Relaxed structures: Pmmn RuB2(110) on Pnma SrSnO3(001)

2 cells of RuB2(110) on 1 of SrSnO3(001), with [1-10] along [100]; the film is strained by +4.8% and +0.1% in the plane and −1.6% along its normal. The learned potential PET-MAD placed the film on the substrate, for up to three pairs of terminations. DFT then relaxed up to 6 Å on each side of the interface, with the rest of the substrate held and the rest of the film rigid, and the same atoms of each slab alone.

The interface (40 B, 42 O, 20 Ru, 14 Sn and 14 Sr atoms), relaxed in r2SCAN+rVV10:
130
Lattice="5.7189 0 0 0 8.081 0 0 0 44.8" pbc="T T F"
O 1.72 4.113 7.05
O 1.72 8.008 7.051
O 5.391 2.02 7.628
Sr 2.829 2.022 7.768
Sr 2.865 6.062 7.97
Sn 0.104 0.051 8.135
Sn 0.104 3.989 8.135
O 5.427 6.061 8.227
O 4.044 0.218 9.189
O 4.045 3.822 9.19
O 1.123 0.256 9.857
O 1.123 3.783 9.856
O 2.738 6.06 10.502
Sn 2.858 -0.001 10.897
Sn 2.857 4.04 10.897
Sr 0.133 6.061 10.947
Sr 5.521 2.021 10.95
O 2.976 2.02 11.284
O 4.475 4.323 12.155
O 4.475 7.799 12.155
O 1.615 4.323 12.53
O 1.615 7.799 12.53
O 0.071 2.02 13.391
Sr 3.007 6.061 13.743
Sn 0 0 13.772
Sr 2.712 2.02 13.801
Sn 0 4.04 13.772
O 5.648 6.061 14.152
O 4.103 0.282 15.014
O 4.103 3.758 15.014
O 1.244 0.282 15.389
O 1.244 3.758 15.389
O 2.789 6.061 16.25
Sn 2.859 0 16.631
Sr 5.571 2.02 16.602
Sn 2.859 4.04 16.631
Sr 0.148 6.061 16.66
O 2.93 2.02 17.011
O 4.475 4.323 17.873
O 4.475 7.799 17.873
O 1.615 4.323 18.248
O 1.615 7.799 18.248
O 0.071 2.02 19.11
Sn 0 0 19.49
Sr 2.712 2.02 19.519
Sn 0 4.04 19.49
Sr 3.007 6.061 19.461
O 5.648 6.061 19.87
O 4.103 0.282 20.732
O 4.103 3.758 20.732
O 1.258 0.287 21.077
O 1.258 3.758 21.077
O 2.716 6.068 22.007
Sn 2.853 0.006 22.345
Sr 5.583 2.022 22.274
Sn 2.856 4.047 22.338
Sr 0.105 6.056 22.388
O 2.952 2.022 22.634
O 4.415 4.405 23.651
O 4.416 7.686 23.665
O 1.503 4.2 23.91
O 1.49 7.941 23.915
O 5.313 2.018 24.687
Sr 2.683 2.092 25.036
Sr 2.845 6.103 24.966
Sn 5.646 0.104 25.346
Sn 5.658 3.922 25.337
O 0.077 6.01 25.767
O 3.564 0.081 26.208
O 3.581 4.058 26.222
B 0.269 5.923 27.261
B 3.22 4.673 27.447
B 3.239 0.651 27.462
B 0.293 1.853 27.704
Ru 1.018 3.859 27.924
Ru 1.036 7.95 27.968
Ru 4.077 2.689 28.059
Ru 4.025 6.747 28.064
B 2.006 1.81 28.221
B 1.937 5.844 28.157
B 4.805 0.713 28.447
B 4.851 4.802 28.379
B 1.553 0.726 29.844
B 1.548 4.778 29.786
B 4.404 1.833 29.918
B 4.405 5.865 29.877
Ru 2.341 2.682 30.314
Ru 2.325 6.717 30.301
Ru 5.224 3.92 30.372
Ru 5.215 7.944 30.393
B 3.17 0.727 30.782
B 0.328 1.829 30.795
B 3.167 4.772 30.767
B 0.33 5.869 30.78
B 5.653 0.735 32.269
B 2.797 1.847 32.273
B 5.653 4.776 32.269
B 2.797 5.888 32.273
Ru 0.749 2.69 32.728
Ru 3.623 3.922 32.717
Ru 0.749 6.731 32.728
Ru 3.623 7.963 32.717
B 1.574 0.728 33.174
B 4.437 1.838 33.175
B 1.574 4.768 33.174
B 4.437 5.878 33.175
B 4.056 0.729 34.659
B 1.196 1.837 34.661
B 4.056 4.77 34.659
B 1.196 5.878 34.661
Ru 4.878 2.685 35.082
Ru 2.02 3.921 35.077
Ru 4.878 6.725 35.082
Ru 2.02 7.961 35.077
B 5.692 0.726 35.565
B 2.834 1.841 35.564
B 5.692 4.766 35.565
B 2.834 5.881 35.564
B 2.437 0.692 37.244
B 5.298 1.871 37.235
B 2.437 4.733 37.244
B 5.298 5.911 37.235
Ru 3.268 2.675 37.437
Ru 0.395 3.929 37.433
Ru 3.268 6.715 37.437
Ru 0.395 7.969 37.433
B 4.12 0.692 37.779
B 1.263 1.87 37.776
B 4.12 4.732 37.779
B 1.263 5.91 37.776

The strained slab of Pmmn RuB2(110) alone (40 B and 20 Ru atoms), relaxed in r2SCAN+rVV10:
60
Lattice="5.7189 0 0 0 8.081 0 0 0 24" pbc="T T F"
B 3.176 0.728 6.929
B 0.315 1.888 6.928
B 3.176 4.768 6.929
B 0.316 5.928 6.928
Ru 4.023 2.691 7.28
Ru 1.163 3.966 7.279
Ru 4.024 6.731 7.28
Ru 1.162 8.007 7.28
B 4.842 0.719 7.461
B 1.982 1.897 7.458
B 4.842 4.759 7.462
B 1.983 5.938 7.457
B 1.566 0.75 9.148
B 4.424 1.865 9.147
B 1.566 4.79 9.148
B 4.424 5.906 9.147
Ru 2.371 2.715 9.64
Ru 5.234 3.941 9.632
Ru 2.371 6.755 9.64
Ru 5.234 7.982 9.632
B 0.348 1.857 10.05
B 0.348 5.898 10.05
B 3.208 0.757 10.05
B 3.208 4.798 10.05
B 5.677 0.751 11.546
B 2.821 1.863 11.55
B 5.677 4.792 11.546
B 2.821 5.904 11.55
Ru 0.773 2.706 12.005
Ru 3.647 3.938 11.994
Ru 0.773 6.747 12.005
Ru 3.647 7.979 11.994
B 1.598 0.744 12.451
B 4.461 1.854 12.452
B 1.598 4.784 12.451
B 4.461 5.894 12.452
B 4.08 0.745 13.936
B 1.22 1.853 13.938
B 4.08 4.786 13.936
B 1.22 5.894 13.938
Ru 4.902 2.701 14.359
Ru 2.043 3.937 14.354
Ru 4.902 6.741 14.359
Ru 2.043 7.977 14.354
B 5.716 0.742 14.842
B 2.858 1.856 14.841
B 5.716 4.782 14.842
B 2.858 5.897 14.841
B 2.46 0.708 16.521
B 5.321 1.887 16.512
B 2.46 4.749 16.521
B 5.321 5.927 16.512
Ru 3.292 2.69 16.714
Ru 0.419 3.945 16.71
Ru 3.292 6.731 16.714
Ru 0.419 7.985 16.71
B 4.144 0.708 17.056
B 1.286 1.886 17.053
B 4.144 4.748 17.056
B 1.286 5.926 17.053

The interface (40 B, 42 O, 20 Ru, 14 Sn and 14 Sr atoms), relaxed in r2SCAN+rVV10:
130
Lattice="5.7189 0 0 0 8.081 0 0 0 44.8" pbc="T T F"
O 3.877 4.15 6.971
O 1.741 7.946 7.073
O 0.167 2.074 7.736
Sr 2.769 2.086 7.869
Sr 2.857 6.077 8.064
Sn 0.165 0.056 8.2
Sn 5.439 4.011 8.161
O 5.6 6.061 8.407
O 4.072 0.272 9.181
O 1.373 3.887 9.471
O 4.222 3.526 9.646
O 1.148 0.187 9.943
O 2.856 6.059 10.591
Sn 2.881 0.006 10.975
Sr 5.653 2.052 11.008
Sn 2.849 4.03 10.989
Sr 0.142 6.07 11.017
O 2.812 2.007 11.4
O 4.475 4.323 12.235
O 4.475 7.799 12.235
O 1.615 4.323 12.61
O 1.615 7.799 12.61
O 0.071 2.02 13.471
Sr 3.007 6.061 13.823
Sn 0 0 13.852
Sr 2.712 2.02 13.881
Sn 0 4.04 13.852
O 5.648 6.061 14.232
O 4.103 0.282 15.094
O 4.103 3.758 15.094
O 1.244 0.282 15.469
O 1.244 3.758 15.469
O 2.789 6.061 16.33
Sn 2.859 0 16.711
Sr 5.571 2.02 16.682
Sn 2.859 4.04 16.711
Sr 0.148 6.061 16.74
O 2.93 2.02 17.091
O 4.475 4.323 17.953
O 4.475 7.799 17.953
O 1.615 4.323 18.328
O 1.615 7.799 18.328
O 0.071 2.02 19.189
Sr 3.007 6.061 19.541
Sn 0 0 19.57
Sr 2.712 2.02 19.599
Sn 0 4.04 19.57
O 5.648 6.061 19.95
O 4.103 0.282 20.812
O 4.103 3.758 20.812
O 1.257 0.283 21.157
O 1.257 3.754 21.157
O 2.715 6.054 22.087
Sr 5.582 2.019 22.354
Sn 2.852 4.036 22.424
Sn 2.855 8.075 22.418
Sr 0.104 6.067 22.468
O 2.951 2.019 22.713
O 4.415 4.437 23.745
O 4.413 7.717 23.731
O 1.488 4.182 23.995
O 1.502 7.923 23.99
O 5.311 2.025 24.767
Sr 2.844 6.02 25.046
Sr 2.68 1.951 25.115
Sn 5.656 0.121 25.417
Sn 5.644 3.938 25.425
O 0.073 6.114 25.847
O 3.561 3.962 26.287
O 3.578 8.066 26.302
B 0.266 6.201 27.341
B 3.236 3.393 27.541
B 3.217 7.452 27.527
B 0.289 2.191 27.784
Ru 1.014 0.185 28.003
Ru 1.033 4.174 28.048
Ru 4.073 1.354 28.139
Ru 4.022 5.378 28.144
B 1.933 6.28 28.237
B 2.003 2.233 28.301
B 4.801 3.33 28.527
B 4.847 7.323 28.459
B 1.549 3.318 29.924
B 1.544 7.347 29.865
B 4.4 2.211 29.998
B 4.401 6.26 29.957
Ru 2.337 1.362 30.394
Ru 2.321 5.408 30.381
Ru 5.22 0.124 30.452
Ru 5.212 4.18 30.473
B 3.163 7.353 30.847
B 0.324 2.215 30.875
B 3.166 3.317 30.861
B 0.326 6.256 30.86
B 5.649 3.309 32.349
B 5.649 7.349 32.349
B 2.793 2.197 32.353
B 2.793 6.237 32.353
Ru 3.619 0.121 32.797
Ru 0.746 1.353 32.808
Ru 3.619 4.162 32.797
Ru 0.746 5.394 32.808
B 4.433 2.206 33.255
B 1.57 3.316 33.254
B 4.433 6.247 33.255
B 1.57 7.356 33.254
B 1.192 2.207 34.741
B 4.052 3.314 34.739
B 1.192 6.247 34.741
B 4.052 7.355 34.739
Ru 2.016 0.123 35.157
Ru 4.874 1.359 35.162
Ru 2.016 4.163 35.157
Ru 4.874 5.4 35.162
B 2.83 2.203 35.644
B 5.688 3.318 35.645
B 2.83 6.244 35.644
B 5.688 7.359 35.645
B 5.294 2.173 37.315
B 2.433 3.352 37.324
B 5.294 6.213 37.315
B 2.433 7.392 37.324
Ru 0.391 0.115 37.513
Ru 3.264 1.369 37.516
Ru 0.391 4.156 37.513
Ru 3.264 5.41 37.516
B 1.259 2.174 37.856
B 4.116 3.352 37.859
B 1.259 6.215 37.856
B 4.116 7.392 37.859
